Relaxed structures from a DFT study of an adlayer of C6H6 on Mo/Si-terminated tetragonal MoSi2(110)

They can include metastable forms and reference structures, such as a clean host or a free molecule. Learned potentials proposed many of the starting structures, and made any amorphous part.

A slab (C18H18Mo28Si56), relaxed in rev-vdW-DF2 with the first 42 atoms held:
120
Lattice="12.0174 0 0 -6.0044 10.4182 0 0 0 25" pbc="T T F"
Si 10.746 0.245 6
Mo 8.155 0.744 6
Si 5.564 1.243 6
Si 3.021 1.733 6
Mo 0.43 2.232 6
Si 9.857 2.732 6
Si 7.314 3.222 6
Mo 4.723 3.721 6
Si 2.132 4.22 6
Si -0.411 4.71 6
Mo -3.002 5.209 6
Si 6.424 5.708 6
Si 3.881 6.198 6
Mo 1.29 6.697 6
Si -1.301 7.197 6
Si -3.844 7.686 6
Mo 5.583 8.186 6
Si 2.992 8.685 6
Si 0.449 9.175 6
Mo -2.142 9.674 6
Si -4.733 10.173 6
Mo 0 0 8.274
Si 9.426 0.499 8.274
Si 6.884 0.989 8.274
Mo 4.293 1.488 8.274
Si 1.702 1.988 8.274
Si -0.841 2.477 8.274
Mo 8.585 2.977 8.274
Si 5.994 3.476 8.274
Si 3.451 3.966 8.274
Mo 0.86 4.465 8.274
Si -1.731 4.964 8.274
Si 7.744 5.454 8.274
Mo 5.153 5.953 8.274
Si 2.562 6.452 8.274
Si 0.019 6.942 8.274
Mo -2.572 7.441 8.274
Si 6.854 7.941 8.274
Si 4.312 8.431 8.274
Mo 1.721 8.93 8.274
Si -0.871 9.429 8.274
Si -3.413 9.919 8.274
Mo 8.153 0.735 10.529
Mo 0.427 2.224 10.514
Mo 4.723 3.73 10.514
Mo -2.999 5.212 10.512
Mo 1.296 6.705 10.524
Mo 5.582 8.185 10.544
Mo -2.144 9.673 10.51
Si 10.748 0.243 10.578
Si 5.566 1.243 10.563
Si 3.02 1.734 10.553
Si 9.858 2.732 10.562
Si 7.318 3.223 10.555
Si 2.132 4.22 10.563
Si -0.413 4.711 10.569
Si 6.426 5.706 10.577
Si 3.883 6.195 10.583
Si -1.296 7.196 10.563
Si -3.841 7.688 10.559
Si 2.992 8.684 10.585
Si 0.451 9.174 10.576
Si -4.733 10.175 10.58
Mo 4.291 1.497 12.702
Mo 8.586 2.98 12.711
Mo 0.863 4.456 12.715
Mo -2.568 7.443 12.709
Mo 0.004 0.016 12.786
Si 9.403 0.524 12.807
Si 6.901 1.007 12.836
Si 1.689 2.009 12.793
Si -0.814 2.503 12.805
Si 5.982 3.442 12.774
Si 3.466 3.939 12.813
Si -1.76 4.969 12.843
Si 7.786 5.453 12.811
Mo 5.171 5.933 12.778
Si 2.524 6.44 12.829
Si 0.035 6.915 12.818
Si 6.856 7.947 12.798
Si 4.332 8.419 12.826
Mo 1.711 8.923 12.776
Si -0.902 9.435 12.793
Si -3.373 9.924 12.819
H 4.154 5.794 15.366
H -4.721 9.518 15.446
H 4.811 9.787 15.438
H -0.055 10.005 15.432
H 2.431 9.955 15.502
C 0.838 0.085 15.594
C 11.458 0.239 15.581
C 5.192 5.556 15.618
H 5.835 7.621 15.648
H 4.829 3.426 15.739
C 1.866 9.045 15.713
C 0.464 9.078 15.689
C 6.132 6.581 15.794
C 1.657 1.176 15.948
C 10.892 1.486 15.921
H 9.805 1.606 15.915
C 5.563 4.224 15.874
H 2.742 1.049 15.963
H -1.363 7.978 16.043
C -0.271 7.947 16.072
C 2.523 7.88 16.142
C -0.309 2.558 16.248
C 7.438 6.275 16.195
H 3.613 7.867 16.201
C 1.089 2.403 16.262
C 6.86 3.922 16.277
H -3.845 7.074 16.318
C 7.8 4.95 16.426
H 7.146 2.885 16.464
H 1.729 3.249 16.521
H -0.753 3.525 16.49
C 0.39 6.791 16.474
C 1.791 6.76 16.521
H 8.823 4.711 16.726
H -0.184 5.91 16.767
H 2.306 5.86 16.863

A slab (C18H18Mo28Si56), relaxed in rev-vdW-DF2 with the first 42 atoms held:
120
Lattice="12.0174 0 0 -6.0044 10.4182 0 0 0 25" pbc="T T F"
Si 10.746 0.245 6
Mo 8.155 0.744 6
Si 5.564 1.243 6
Si 3.021 1.733 6
Mo 0.43 2.232 6
Si 9.857 2.732 6
Si 7.314 3.222 6
Mo 4.723 3.721 6
Si 2.132 4.22 6
Si -0.411 4.71 6
Mo -3.002 5.209 6
Si 6.424 5.708 6
Si 3.881 6.198 6
Mo 1.29 6.697 6
Si -1.301 7.197 6
Si -3.844 7.686 6
Mo 5.583 8.186 6
Si 2.992 8.685 6
Si 0.449 9.175 6
Mo -2.142 9.674 6
Si -4.733 10.173 6
Mo 0 0 8.274
Si 9.426 0.499 8.274
Si 6.884 0.989 8.274
Mo 4.293 1.488 8.274
Si 1.702 1.988 8.274
Si -0.841 2.477 8.274
Mo 8.585 2.977 8.274
Si 5.994 3.476 8.274
Si 3.451 3.966 8.274
Mo 0.86 4.465 8.274
Si -1.731 4.964 8.274
Si 7.744 5.454 8.274
Mo 5.153 5.953 8.274
Si 2.562 6.452 8.274
Si 0.019 6.942 8.274
Mo -2.572 7.441 8.274
Si 6.854 7.941 8.274
Si 4.312 8.431 8.274
Mo 1.721 8.93 8.274
Si -0.871 9.429 8.274
Si -3.413 9.919 8.274
Mo 8.156 0.745 10.514
Mo 0.431 2.231 10.535
Mo 4.718 3.71 10.523
Mo 9.014 5.205 10.511
Mo 1.288 6.685 10.521
Mo 5.586 8.197 10.517
Mo -2.141 9.687 10.527
Si 10.744 0.243 10.576
Si 5.568 1.244 10.584
Si 3.028 1.733 10.576
Si 9.854 2.732 10.559
Si 7.314 3.223 10.562
Si 2.131 4.219 10.579
Si -0.411 4.71 10.574
Si 6.427 5.71 10.566
Si 3.883 6.2 10.56
Si -1.3 7.194 10.565
Si -3.845 7.684 10.563
Si 2.993 8.681 10.56
Si 0.451 9.172 10.56
Si -4.733 10.173 10.58
Mo 8.585 2.979 12.716
Mo 5.155 5.96 12.709
Mo -2.572 7.438 12.709
Mo 1.723 8.917 12.709
Si 9.386 0.49 12.812
Si 6.927 0.977 12.827
Mo 4.307 1.488 12.784
Si 1.688 1.989 12.787
Si -0.844 2.47 12.786
Si 5.987 3.505 12.799
Si 3.492 3.997 12.814
Mo 0.855 4.464 12.782
Si -1.761 4.968 12.801
Si 7.769 5.453 12.843
Si 2.543 6.465 12.811
Si 0.04 6.958 12.83
Si 6.831 7.922 12.816
Si 4.33 8.408 12.806
Si -0.885 9.407 12.801
Si -3.39 9.886 12.818
Mo 6.009 10.413 12.782
H 1.122 0.876 15.42
H 10.653 0.993 15.407
H 3.268 1.407 15.418
H -0.524 3.487 15.386
H 1.972 3.468 15.386
C 11.154 0.04 15.59
C 4.339 1.417 15.639
C 0.029 4.406 15.588
C 1.435 4.396 15.588
C -5.465 10.387 15.583
H 4.473 3.575 15.71
H -1.496 9.678 15.688
C 5.026 0.209 15.839
C 5.006 2.634 15.845
C 2.138 5.536 16.021
H 3.23 5.524 16.022
H -1.753 5.561 16.015
C -0.661 5.558 16.013
H -3.735 9.137 15.966
C -4.826 9.19 15.966
C 4.398 9.336 15.988
H 3.307 9.399 15.992
C 6.366 0.221 16.226
C 6.349 2.644 16.231
C 6.441 8.086 16.343
C 7.027 1.438 16.415
H 6.868 3.594 16.374
C 0.044 6.677 16.433
C 1.45 6.664 16.441
C 5.038 8.162 16.358
H 0.894 9.697 16.361
H 6.941 7.159 16.631
H 8.08 1.445 16.707
H 4.455 7.295 16.671
H 2 7.54 16.79
H -0.495 7.564 16.773

A slab (C18H18Mo28Si56), relaxed in rev-vdW-DF2 with the first 42 atoms held:
120
Lattice="12.0174 0 0 -6.0044 10.4182 0 0 0 25" pbc="T T F"
Si 10.746 0.245 6
Mo 8.155 0.744 6
Si 5.564 1.243 6
Si 3.021 1.733 6
Mo 0.43 2.232 6
Si 9.857 2.732 6
Si 7.314 3.222 6
Mo 4.723 3.721 6
Si 2.132 4.22 6
Si -0.411 4.71 6
Mo -3.002 5.209 6
Si 6.424 5.708 6
Si 3.881 6.198 6
Mo 1.29 6.697 6
Si -1.301 7.197 6
Si -3.844 7.686 6
Mo 5.583 8.186 6
Si 2.992 8.685 6
Si 0.449 9.175 6
Mo -2.142 9.674 6
Si -4.733 10.173 6
Mo 0 0 8.274
Si 9.426 0.499 8.274
Si 6.884 0.989 8.274
Mo 4.293 1.488 8.274
Si 1.702 1.988 8.274
Si -0.841 2.477 8.274
Mo 8.585 2.977 8.274
Si 5.994 3.476 8.274
Si 3.451 3.966 8.274
Mo 0.86 4.465 8.274
Si -1.731 4.964 8.274
Si 7.744 5.454 8.274
Mo 5.153 5.953 8.274
Si 2.562 6.452 8.274
Si 0.019 6.942 8.274
Mo -2.572 7.441 8.274
Si 6.854 7.941 8.274
Si 4.312 8.431 8.274
Mo 1.721 8.93 8.274
Si -0.871 9.429 8.274
Si -3.413 9.919 8.274
Mo 8.159 0.755 10.517
Mo 0.432 2.245 10.526
Mo 4.724 3.722 10.514
Mo -3.001 5.207 10.535
Mo 1.286 6.687 10.523
Mo 5.582 8.181 10.511
Mo -2.144 9.661 10.521
Si 10.745 0.243 10.563
Si 5.566 1.239 10.56
Si 3.023 1.73 10.56
Si 9.857 2.731 10.58
Si 7.312 3.219 10.576
Si 2.136 4.22 10.584
Si -0.404 4.709 10.576
Si 6.422 5.708 10.559
Si 3.881 6.199 10.563
Si -1.301 7.196 10.579
Si -3.843 7.686 10.575
Si 2.995 8.686 10.566
Si 0.45 9.176 10.56
Si -4.731 10.17 10.565
Mo 4.295 1.475 12.709
Mo 5.153 5.955 12.716
Mo 1.723 8.936 12.709
Mo -6.003 10.415 12.709
Si 9.403 0.479 12.816
Si 6.903 0.966 12.805
Si 1.687 1.965 12.801
Si -0.817 2.444 12.816
Mo 8.582 2.97 12.783
Si 5.953 3.466 12.813
Si 3.495 3.953 12.827
Mo 0.875 4.464 12.783
Si -1.743 4.964 12.787
Si 7.741 5.445 12.786
Si 2.555 6.481 12.8
Si 0.059 6.973 12.813
Mo -2.577 7.44 12.783
Si 6.825 7.945 12.802
Si 4.337 8.429 12.843
Si -0.889 9.441 12.812
Si -3.391 9.933 12.83
H 9.721 3.852 15.424
H 7.234 3.961 15.408
H -0.15 4.279 15.418
H -1.454 6.418 15.381
H 8.068 6.467 15.38
C 9.142 2.943 15.585
C 7.738 3.01 15.59
C 0.918 4.327 15.644
C -3.385 7.379 15.581
C -1.98 7.353 15.583
H 1.159 2.177 15.714
H 0.982 6.49 15.695
C 1.545 5.567 15.837
C 1.645 3.144 15.861
C 9.783 1.747 15.968
H 10.874 1.697 15.97
H 5.898 1.944 15.987
C 6.989 1.885 15.986
C -4.062 8.538 16.011
C -1.264 8.483 16.021
H -0.171 8.459 16.024
H 6.863 8.552 16.014
C 2.886 5.626 16.227
C 9.035 0.64 16.343
C 2.981 3.206 16.252
C 7.632 0.712 16.355
H 3.544 2.283 16.402
C 3.602 4.447 16.428
H 3.37 6.596 16.359
C -3.344 9.646 16.437
C -1.939 9.617 16.445
H 3.533 10.132 16.629
H 4.653 4.492 16.723
H 1.046 10.26 16.664
H 2.131 0.119 16.782
H 4.625 0.068 16.798

A slab (C18H18Mo28Si56), relaxed in rev-vdW-DF2 with the first 42 atoms held:
120
Lattice="12.0174 0 0 -6.0044 10.4182 0 0 0 25" pbc="T T F"
Si 10.746 0.245 6
Mo 8.155 0.744 6
Si 5.564 1.243 6
Si 3.021 1.733 6
Mo 0.43 2.232 6
Si 9.857 2.732 6
Si 7.314 3.222 6
Mo 4.723 3.721 6
Si 2.132 4.22 6
Si -0.411 4.71 6
Mo -3.002 5.209 6
Si 6.424 5.708 6
Si 3.881 6.198 6
Mo 1.29 6.697 6
Si -1.301 7.197 6
Si -3.844 7.686 6
Mo 5.583 8.186 6
Si 2.992 8.685 6
Si 0.449 9.175 6
Mo -2.142 9.674 6
Si -4.733 10.173 6
Mo 0 0 8.274
Si 9.426 0.499 8.274
Si 6.884 0.989 8.274
Mo 4.293 1.488 8.274
Si 1.702 1.988 8.274
Si -0.841 2.477 8.274
Mo 8.585 2.977 8.274
Si 5.994 3.476 8.274
Si 3.451 3.966 8.274
Mo 0.86 4.465 8.274
Si -1.731 4.964 8.274
Si 7.744 5.454 8.274
Mo 5.153 5.953 8.274
Si 2.562 6.452 8.274
Si 0.019 6.942 8.274
Mo -2.572 7.441 8.274
Si 6.854 7.941 8.274
Si 4.312 8.431 8.274
Mo 1.721 8.93 8.274
Si -0.871 9.429 8.274
Si -3.413 9.919 8.274
Mo 8.157 0.759 10.529
Mo 0.432 2.236 10.515
Mo 4.725 3.722 10.541
Mo 9.012 5.199 10.522
Mo 1.29 6.695 10.512
Mo 5.582 8.173 10.519
Mo -2.139 9.684 10.513
Si 10.747 0.244 10.56
Si 5.562 1.244 10.578
Si 3.02 1.732 10.579
Si 9.859 2.734 10.584
Si 7.319 3.223 10.584
Si 2.13 4.22 10.56
Si -0.412 4.711 10.564
Si 6.422 5.71 10.581
Si 3.881 6.201 10.579
Si -1.296 7.197 10.565
Si -3.842 7.688 10.559
Si 2.99 8.685 10.562
Si 0.448 9.174 10.56
Si -4.732 10.172 10.555
Mo 0.862 4.472 12.715
Mo -2.571 7.446 12.707
Mo 1.719 8.933 12.711
Mo 6.014 10.408 12.702
Si 9.415 0.484 12.813
Si 6.904 0.958 12.813
Mo 4.286 1.474 12.784
Si 1.661 1.982 12.819
Si -0.799 2.467 12.828
Mo 8.596 2.982 12.792
Si 5.974 3.471 12.809
Si 3.452 3.965 12.792
Si -1.737 4.994 12.806
Si 7.784 5.48 12.806
Mo 5.146 5.958 12.787
Si 2.522 6.461 12.818
Si 0.047 6.942 12.843
Si 6.842 7.963 12.809
Si 4.327 8.455 12.802
Si -0.897 9.409 12.801
Si -3.398 9.893 12.797
H 3.233 2.477 15.435
H 8.262 1.362 15.524
H 5.684 1.974 15.464
H 7.408 3.713 15.488
H 6.496 6.124 15.459
C 4.959 1.171 15.605
C 3.582 1.454 15.59
C 8.471 3.516 15.645
H 4.814 4.28 15.559
C 5.441 6.351 15.63
C 8.947 2.196 15.679
C 4.497 5.314 15.7
C 2.66 0.446 15.939
H 1.591 0.671 15.93
H -3.042 5.605 15.93
C 5.046 7.669 15.932
H 5.78 8.475 15.874
H 10.656 0.917 16.046
C 10.288 1.946 16.028
C 9.342 4.577 15.963
H 0.467 10.078 15.972
C -0.603 10.298 15.96
H 2.433 4.792 16.111
C 3.168 5.599 16.063
C -0.88 2.999 16.337
C -1.354 4.321 16.307
C 3.732 7.943 16.292
C -1.521 9.309 16.282
C -2.898 9.594 16.274
C 2.79 6.904 16.351
H -0.683 5.149 16.544
H -1.174 8.307 16.544
H -3.617 8.814 16.536
H 3.429 8.967 16.521
H 0.16 2.8 16.605
H 1.755 7.124 16.622

A slab (C24H24Mo28Si56), relaxed in rev-vdW-DF2 with the first 42 atoms held:
132
Lattice="12.0174 0 0 -6.0044 10.4182 0 0 0 25" pbc="T T F"
Si 10.746 0.245 6
Mo 8.155 0.744 6
Si 5.564 1.243 6
Si 3.021 1.733 6
Mo 0.43 2.232 6
Si 9.857 2.732 6
Si 7.314 3.222 6
Mo 4.723 3.721 6
Si 2.132 4.22 6
Si -0.411 4.71 6
Mo -3.002 5.209 6
Si 6.424 5.708 6
Si 3.881 6.198 6
Mo 1.29 6.697 6
Si -1.301 7.197 6
Si -3.844 7.686 6
Mo 5.583 8.186 6
Si 2.992 8.685 6
Si 0.449 9.175 6
Mo -2.142 9.674 6
Si -4.733 10.173 6
Mo 0 0 8.274
Si 9.426 0.499 8.274
Si 6.884 0.989 8.274
Mo 4.293 1.488 8.274
Si 1.702 1.988 8.274
Si -0.841 2.477 8.274
Mo 8.585 2.977 8.274
Si 5.994 3.476 8.274
Si 3.451 3.966 8.274
Mo 0.86 4.465 8.274
Si -1.731 4.964 8.274
Si 7.744 5.454 8.274
Mo 5.153 5.953 8.274
Si 2.562 6.452 8.274
Si 0.019 6.942 8.274
Mo -2.572 7.441 8.274
Si 6.854 7.941 8.274
Si 4.312 8.431 8.274
Mo 1.721 8.93 8.274
Si -0.871 9.429 8.274
Si -3.413 9.919 8.274
Mo 8.159 0.753 10.525
Mo 0.429 2.233 10.543
Mo 4.716 3.712 10.522
Mo 9.012 5.197 10.52
Mo 1.288 6.686 10.514
Mo 5.587 8.196 10.516
Mo -2.138 9.687 10.518
Si 10.746 0.243 10.582
Si 5.568 1.244 10.565
Si 3.019 1.735 10.569
Si 9.856 2.732 10.569
Si 7.31 3.222 10.573
Si 2.13 4.221 10.581
Si -0.412 4.71 10.58
Si 6.424 5.71 10.562
Si 3.881 6.2 10.559
Si -1.3 7.196 10.556
Si -3.844 7.688 10.563
Si 2.991 8.683 10.558
Si 0.45 9.173 10.562
Si -4.733 10.171 10.577
Mo 4.302 1.487 12.744
Mo 5.152 5.963 12.709
Mo -2.569 7.444 12.703
Mo 1.721 8.918 12.711
Si 9.388 0.48 12.822
Si 6.902 0.955 12.811
Si 1.687 1.994 12.811
Si -0.833 2.472 12.805
Mo 8.577 2.98 12.755
Si 5.961 3.504 12.807
Si 3.482 3.986 12.818
Mo 0.854 4.482 12.791
Si -1.762 4.988 12.809
Si 7.766 5.478 12.818
Si 2.545 6.473 12.807
Si 0.042 6.965 12.805
Si 6.835 7.914 12.825
Si 4.329 8.41 12.795
Si -0.892 9.411 12.812
Si -3.385 9.899 12.803
Mo 6.018 10.405 12.777
H 3.875 1.309 14.833
H 7.76 2.813 14.781
H 11.366 0.909 15.341
H -0.581 3.862 15.414
H 1.892 3.506 15.461
C 0.092 4.71 15.55
H 1.811 0.75 15.6
C 1.485 4.511 15.585
C 5.816 10.371 15.617
C 4.612 1.43 15.667
C 8.41 3.01 15.666
H -0.861 9.761 15.67
H 9.041 0.961 15.789
H 7.829 5.081 15.803
H 3.927 9.329 15.8
C -4.812 10.289 15.784
H 4.261 3.544 15.868
C -0.435 5.974 15.892
H -1.516 6.127 15.862
C 5.01 9.266 15.935
H 3.411 5.425 15.995
C 2.33 5.575 15.969
C 5.241 0.299 16.191
C 9.068 1.941 16.272
C 4.732 2.664 16.306
C 8.364 4.259 16.287
C 1.798 6.808 16.309
C 0.407 7.007 16.268
C -4.231 9.103 16.251
C 5.589 8.09 16.401
H -3.148 9.044 16.381
H -0.013 7.976 16.541
H 4.965 7.225 16.635
H 2.455 7.626 16.612
C 6.978 8.01 16.553
H 7.43 7.085 16.918
C 5.992 0.408 17.362
C 9.72 2.128 17.492
C 5.474 2.767 17.482
C 8.996 4.438 17.517
H 0.493 9.948 17.772
H 10.253 1.297 17.959
C 6.102 1.639 18.012
H 5.572 3.733 17.981
H -3.05 5.412 18.013
C 9.684 3.377 18.113
H 6.696 1.724 18.924
H -1.824 3.528 19.067

A slab (C24H24Mo28Si56), relaxed in rev-vdW-DF2 with the first 42 atoms held:
132
Lattice="12.0174 0 0 -6.0044 10.4182 0 0 0 25" pbc="T T F"
Si 10.746 0.245 6
Mo 8.155 0.744 6
Si 5.564 1.243 6
Si 3.021 1.733 6
Mo 0.43 2.232 6
Si 9.857 2.732 6
Si 7.314 3.222 6
Mo 4.723 3.721 6
Si 2.132 4.22 6
Si -0.411 4.71 6
Mo -3.002 5.209 6
Si 6.424 5.708 6
Si 3.881 6.198 6
Mo 1.29 6.697 6
Si -1.301 7.197 6
Si -3.844 7.686 6
Mo 5.583 8.186 6
Si 2.992 8.685 6
Si 0.449 9.175 6
Mo -2.142 9.674 6
Si -4.733 10.173 6
Mo 0 0 8.274
Si 9.426 0.499 8.274
Si 6.884 0.989 8.274
Mo 4.293 1.488 8.274
Si 1.702 1.988 8.274
Si -0.841 2.477 8.274
Mo 8.585 2.977 8.274
Si 5.994 3.476 8.274
Si 3.451 3.966 8.274
Mo 0.86 4.465 8.274
Si -1.731 4.964 8.274
Si 7.744 5.454 8.274
Mo 5.153 5.953 8.274
Si 2.562 6.452 8.274
Si 0.019 6.942 8.274
Mo -2.572 7.441 8.274
Si 6.854 7.941 8.274
Si 4.312 8.431 8.274
Mo 1.721 8.93 8.274
Si -0.871 9.429 8.274
Si -3.413 9.919 8.274
Mo 8.159 0.753 10.525
Mo 0.429 2.233 10.541
Mo 4.716 3.712 10.522
Mo 9.012 5.197 10.52
Mo 1.288 6.685 10.515
Mo 5.587 8.196 10.516
Mo -2.138 9.686 10.518
Si 10.746 0.243 10.582
Si 5.568 1.244 10.565
Si 3.019 1.735 10.568
Si 9.855 2.732 10.568
Si 7.31 3.223 10.573
Si 2.13 4.221 10.58
Si -0.412 4.71 10.58
Si 6.423 5.71 10.563
Si 3.881 6.2 10.559
Si -1.3 7.195 10.557
Si -3.845 7.688 10.563
Si 2.991 8.682 10.559
Si 0.45 9.173 10.561
Si -4.733 10.171 10.576
Mo 4.301 1.486 12.744
Mo 5.152 5.963 12.71
Mo -2.57 7.444 12.703
Mo 1.721 8.918 12.711
Si 9.386 0.48 12.822
Si 6.902 0.955 12.812
Si 1.687 1.993 12.808
Si -0.835 2.472 12.801
Mo 8.575 2.981 12.755
Si 5.959 3.504 12.807
Si 3.482 3.985 12.818
Mo 0.854 4.479 12.792
Si -1.762 4.987 12.81
Si 7.766 5.479 12.817
Si 2.544 6.473 12.808
Si 0.042 6.964 12.809
Si 6.834 7.915 12.827
Si 4.329 8.411 12.796
Si -0.892 9.411 12.81
Si -3.387 9.898 12.803
Mo 6.017 10.407 12.778
H 3.877 1.299 14.845
H 7.733 2.83 14.782
H 11.303 0.931 15.341
H 1.93 3.485 15.447
H -0.549 3.803 15.405
C 0.112 4.661 15.538
H 1.751 0.775 15.573
C 1.508 4.484 15.572
C 5.757 10.393 15.608
C 4.609 1.399 15.685
C 8.373 3.032 15.673
H -0.883 9.724 15.658
H 9.008 0.986 15.809
H 7.782 5.101 15.799
H 3.87 9.349 15.815
C -4.869 10.311 15.758
H 4.278 3.514 15.919
C -0.434 5.916 15.887
H -1.516 6.053 15.86
C 4.955 9.288 15.938
H 3.421 5.423 15.985
C 2.338 5.558 15.961
C 5.227 0.254 16.192
C -4.282 9.127 16.225
C 9.031 1.968 16.287
C 4.741 2.622 16.342
C 8.318 4.284 16.289
C 1.787 6.782 16.307
C 0.393 6.96 16.268
H -3.198 9.07 16.346
C 5.54 8.114 16.401
H -0.042 7.92 16.545
C 6.931 8.035 16.539
H 4.918 7.25 16.646
H 2.433 7.607 16.613
H 7.387 7.113 16.905
C 5.979 0.338 17.365
C 9.677 2.163 17.509
C 5.482 2.699 17.521
C 8.943 4.471 17.521
H 0.471 9.867 17.762
H 10.211 1.336 17.983
C 6.1 1.558 18.034
H 5.589 3.656 18.036
H -3.111 5.446 18.014
C 9.633 3.415 18.125
H 6.692 1.622 18.948
H -1.88 3.571 19.08

A slab (C24H24Mo28Si56), relaxed in rev-vdW-DF2 with the first 42 atoms held:
132
Lattice="12.0174 0 0 -6.0044 10.4182 0 0 0 25" pbc="T T F"
Si 10.746 0.245 6
Mo 8.155 0.744 6
Si 5.564 1.243 6
Si 3.021 1.733 6
Mo 0.43 2.232 6
Si 9.857 2.732 6
Si 7.314 3.222 6
Mo 4.723 3.721 6
Si 2.132 4.22 6
Si -0.411 4.71 6
Mo -3.002 5.209 6
Si 6.424 5.708 6
Si 3.881 6.198 6
Mo 1.29 6.697 6
Si -1.301 7.197 6
Si -3.844 7.686 6
Mo 5.583 8.186 6
Si 2.992 8.685 6
Si 0.449 9.175 6
Mo -2.142 9.674 6
Si -4.733 10.173 6
Mo 0 0 8.274
Si 9.426 0.499 8.274
Si 6.884 0.989 8.274
Mo 4.293 1.488 8.274
Si 1.702 1.988 8.274
Si -0.841 2.477 8.274
Mo 8.585 2.977 8.274
Si 5.994 3.476 8.274
Si 3.451 3.966 8.274
Mo 0.86 4.465 8.274
Si -1.731 4.964 8.274
Si 7.744 5.454 8.274
Mo 5.153 5.953 8.274
Si 2.562 6.452 8.274
Si 0.019 6.942 8.274
Mo -2.572 7.441 8.274
Si 6.854 7.941 8.274
Si 4.312 8.431 8.274
Mo 1.721 8.93 8.274
Si -0.871 9.429 8.274
Si -3.413 9.919 8.274
Mo 8.159 0.753 10.525
Mo 0.429 2.233 10.543
Mo 4.716 3.713 10.522
Mo 9.012 5.197 10.52
Mo 1.288 6.686 10.514
Mo 5.587 8.195 10.516
Mo -2.138 9.687 10.519
Si 10.747 0.242 10.582
Si 5.568 1.244 10.565
Si 3.019 1.735 10.569
Si 9.856 2.732 10.568
Si 7.31 3.222 10.573
Si 2.13 4.221 10.58
Si -0.412 4.71 10.58
Si 6.424 5.71 10.563
Si 3.881 6.2 10.559
Si -1.3 7.196 10.556
Si -3.844 7.688 10.562
Si 2.991 8.683 10.558
Si 0.45 9.173 10.562
Si -4.732 10.171 10.577
Mo 4.302 1.489 12.744
Mo 5.152 5.963 12.709
Mo -2.569 7.444 12.702
Mo 1.721 8.918 12.711
Si 9.388 0.48 12.821
Si 6.902 0.955 12.812
Si 1.686 1.994 12.813
Si -0.833 2.471 12.806
Mo 8.577 2.98 12.755
Si 5.962 3.505 12.806
Si 3.481 3.987 12.817
Mo 0.854 4.482 12.791
Si -1.761 4.987 12.808
Si 7.766 5.478 12.819
Si 2.545 6.474 12.807
Si 0.041 6.965 12.805
Si 6.835 7.913 12.825
Si 4.329 8.41 12.795
Si -0.893 9.412 12.816
Si -3.385 9.898 12.804
Mo 6.018 10.404 12.777
H 3.86 1.367 14.835
H 7.762 2.83 14.778
H 11.375 0.9 15.343
H -0.572 3.856 15.415
H 1.906 3.515 15.468
C 0.098 4.708 15.543
H 1.819 0.682 15.593
C 1.491 4.518 15.583
C 5.803 10.354 15.621
C 4.595 1.461 15.674
C 8.417 3.006 15.665
H -0.974 9.77 15.699
H 8.994 0.942 15.781
H 7.891 5.091 15.807
H -1.518 6.12 15.843
H 3.89 9.357 15.816
C -4.826 10.237 15.782
H 4.34 3.591 15.851
C -0.438 5.972 15.876
C 4.972 9.269 15.948
H 3.411 5.444 15.995
C 2.329 5.589 15.964
C 5.169 0.308 16.212
C 0.397 7.013 16.246
C 9.044 1.918 16.268
C 4.766 2.695 16.302
C 8.401 4.254 16.291
C 1.789 6.822 16.294
C -4.273 9.039 16.253
C 5.524 8.083 16.419
H -3.192 8.953 16.379
H -0.027 7.983 16.506
H 2.441 7.645 16.593
C 6.912 7.968 16.566
H 4.879 7.236 16.664
H 7.34 7.035 16.938
C 5.916 0.394 17.388
C 9.697 2.084 17.491
C 5.503 2.775 17.483
C 9.033 4.413 17.523
H 0.373 9.916 17.81
H 10.207 1.238 17.957
C 6.077 1.625 18.027
H 5.642 3.74 17.974
H -2.989 5.385 18.022
C 9.691 3.332 18.118
H 6.667 1.691 18.943
H -1.816 3.465 19.073
